Relaxed structures from a DFT study of acetylacetone (enol) adsorbed on bare Cu2O(111)

They can include metastable forms and reference structures, such as a clean host or a free molecule. Learned potentials proposed many of the starting structures, and made any amorphous part.

A slab (C5Cu64H8O34), relaxed in r2SCAN+rVV10 with the first 48 atoms held:
111
Lattice="11.9648 0 0 -5.9824 10.3618 0 0 0 30" pbc="T T F"
O 3.5 1.739 5
O 9.482 1.739 5
O 0.509 6.92 5
O 6.491 6.92 5
Cu -1.04 2.603 5.627
Cu 4.942 2.603 5.627
Cu -4.031 7.784 5.627
Cu 1.951 7.784 5.627
Cu 3.378 0.077 5.687
Cu 9.361 0.077 5.687
Cu 2.124 2.662 5.716
Cu 8.107 2.662 5.716
Cu 0.387 5.258 5.687
Cu 6.369 5.258 5.687
Cu -0.867 7.843 5.716
Cu 5.116 7.843 5.716
O 0.505 3.472 6.111
O 6.487 3.472 6.111
O -2.486 8.653 6.111
O 3.496 8.653 6.111
Cu -2.011 4.684 6.224
Cu 3.971 4.684 6.224
Cu -5.002 9.865 6.224
Cu 0.98 9.865 6.224
O -0.15 0.395 7.472
O 5.833 0.395 7.472
O -3.141 5.576 7.472
O 2.841 5.576 7.472
Cu 0.05 3.676 7.914
Cu 6.032 3.676 7.914
Cu -2.941 8.857 7.914
Cu 3.041 8.857 7.914
Cu 1.334 1.229 8.211
Cu 4.325 1.218 8.158
Cu 7.316 1.229 8.211
Cu 10.307 1.218 8.158
Cu -1.658 6.41 8.211
Cu 1.334 6.399 8.158
Cu 4.325 6.41 8.211
Cu 7.316 6.399 8.158
Cu 2.772 3.872 8.253
Cu 8.754 3.872 8.253
Cu -0.219 9.053 8.253
Cu 5.763 9.053 8.253
O 2.842 2.11 8.836
O 8.824 2.11 8.836
O -0.149 7.291 8.836
O 5.833 7.291 8.836
O -0.271 3.751 9.744
O 5.671 3.898 9.723
O 2.737 9.086 9.737
O -3.17 8.865 9.753
Cu 1.22 4.723 10.285
Cu -1.722 9.886 10.309
Cu 4.327 9.867 10.304
Cu -0.18 2.019 10.395
Cu 5.701 2.188 10.434
Cu -1.762 4.589 10.448
Cu 4.202 4.813 10.384
Cu 2.708 7.377 10.44
Cu 1.241 9.963 10.381
Cu 7.185 4.66 10.477
Cu -3.202 7.159 10.477
Cu -4.643 9.72 10.457
Cu 2.802 1.848 10.666
Cu 8.614 2.049 10.658
Cu -0.176 7.043 10.662
Cu 5.693 7.295 10.665
O 5.715 0.45 11.038
O 2.673 5.641 11.033
O -0.122 0.294 11.057
O 8.719 5.437 11.174
O 2.815 1.506 12.499
O 8.427 1.993 12.496
Cu 2.445 4.411 12.45
O -0.108 6.659 12.48
O 5.536 7.347 12.501
Cu -0.459 9.605 12.479
Cu 10.825 0.193 12.647
Cu 10.149 2.571 12.847
Cu 6.911 3.008 12.774
Cu -0.074 4.842 12.83
Cu 5.43 5.517 12.76
Cu 7.263 7.943 12.787
Cu 4.138 2.733 12.881
Cu 1.201 7.873 12.931
Cu 3.988 8.246 12.928
Cu -2.992 10.069 12.894
Cu 8.435 0.216 12.985
Cu 1.261 2.38 12.975
Cu 8.999 5.098 12.956
Cu -1.643 7.567 12.959
O 5.444 3.841 13.431
O -0.254 3.177 13.555
O -3.121 8.391 13.558
O 2.474 8.91 13.661
O -2.543 4.675 14.713
H 6.781 5.126 15.123
H 7.707 6.627 15.178
H -0.952 3.564 15.328
C 7.514 5.691 15.715
C 8.776 4.909 15.782
O -0.718 3.301 16.25
H 7.098 5.903 16.697
C 9.259 4.416 17.015
C -1.558 3.674 17.185
H 8.684 4.634 17.902
H -1.081 2.105 18.521
C -1.135 3.196 18.529
H -0.128 3.561 18.744
H -1.817 3.521 19.308

A slab (C5Cu64H8O34), relaxed in r2SCAN+rVV10 with the first 48 atoms held:
111
Lattice="11.9648 0 0 -5.9824 10.3618 0 0 0 30" pbc="T T F"
O 3.5 1.739 5
O 9.482 1.739 5
O 0.509 6.92 5
O 6.491 6.92 5
Cu -1.04 2.603 5.627
Cu 4.942 2.603 5.627
Cu -4.031 7.784 5.627
Cu 1.951 7.784 5.627
Cu 3.378 0.077 5.687
Cu 9.361 0.077 5.687
Cu 2.124 2.662 5.716
Cu 8.107 2.662 5.716
Cu 0.387 5.258 5.687
Cu 6.369 5.258 5.687
Cu -0.867 7.843 5.716
Cu 5.116 7.843 5.716
O 0.505 3.472 6.111
O 6.487 3.472 6.111
O -2.486 8.653 6.111
O 3.496 8.653 6.111
Cu -2.011 4.684 6.224
Cu 3.971 4.684 6.224
Cu -5.002 9.865 6.224
Cu 0.98 9.865 6.224
O -0.15 0.395 7.472
O 5.833 0.395 7.472
O -3.141 5.576 7.472
O 2.841 5.576 7.472
Cu 0.05 3.676 7.914
Cu 6.032 3.676 7.914
Cu -2.941 8.857 7.914
Cu 3.041 8.857 7.914
Cu 1.334 1.229 8.211
Cu 4.325 1.218 8.158
Cu 7.316 1.229 8.211
Cu 10.307 1.218 8.158
Cu -1.658 6.41 8.211
Cu 1.334 6.399 8.158
Cu 4.325 6.41 8.211
Cu 7.316 6.399 8.158
Cu 2.772 3.872 8.253
Cu 8.754 3.872 8.253
Cu -0.219 9.053 8.253
Cu 5.763 9.053 8.253
O 2.842 2.11 8.836
O 8.824 2.11 8.836
O -0.149 7.291 8.836
O 5.833 7.291 8.836
O 5.727 3.912 9.741
O -3.301 8.93 9.741
O 2.735 9.114 9.73
O -0.198 3.619 9.764
Cu 1.231 4.647 10.346
Cu 7.323 4.684 10.31
Cu 4.224 4.814 10.34
Cu -1.784 9.88 10.259
Cu 5.708 2.19 10.423
Cu -3.177 7.197 10.395
Cu 2.709 7.392 10.414
Cu 1.236 9.995 10.375
Cu -0.21 1.922 10.525
Cu -1.657 4.498 10.488
Cu -4.768 9.744 10.539
Cu 4.244 9.865 10.524
Cu 2.882 1.833 10.649
Cu 8.646 2.146 10.653
Cu -0.225 7.05 10.656
Cu 5.617 7.254 10.661
O 5.666 0.44 10.988
O 2.676 5.637 10.977
O -3.107 5.471 11.066
O 11.737 0.243 11.324
Cu -0.598 9.632 12.449
O 3.001 1.457 12.463
O 8.452 2.209 12.472
Cu 2.767 4.5 12.468
O -0.236 6.751 12.487
O 5.388 7.213 12.497
Cu 7.785 5.454 12.632
Cu 8.418 0.374 12.735
Cu 1.484 2.429 12.802
Cu 10.179 2.77 12.845
Cu 0.009 4.979 12.836
Cu 3.874 8.222 12.786
Cu 7.086 7.809 12.901
Cu 1.098 7.956 12.856
Cu -3.072 10.022 12.876
Cu 4.242 2.695 13.006
Cu 6.949 3.129 12.976
Cu 5.386 5.441 13.012
Cu -1.803 7.6 12.96
Cu 11.265 0.19 13.151
O -0.061 3.245 13.433
O 2.394 9.055 13.406
O -3.307 8.371 13.576
O 5.452 3.795 13.739
H 0.022 2.947 14.422
C 11.031 0.333 15.116
O 9.813 2.387 15.098
C 9.851 1.185 15.375
C 0.372 0.868 15.486
O 0.681 2.078 15.459
H 4.916 9.669 15.461
H -4.711 9.257 15.596
H 2.47 9.931 15.584
H 2.399 0.261 15.811
H 7.819 1.185 16.036
C -4.59 10.257 16.011
C 8.684 0.525 16.058
H 8.954 0.322 17.099
H -4.715 10.195 17.097
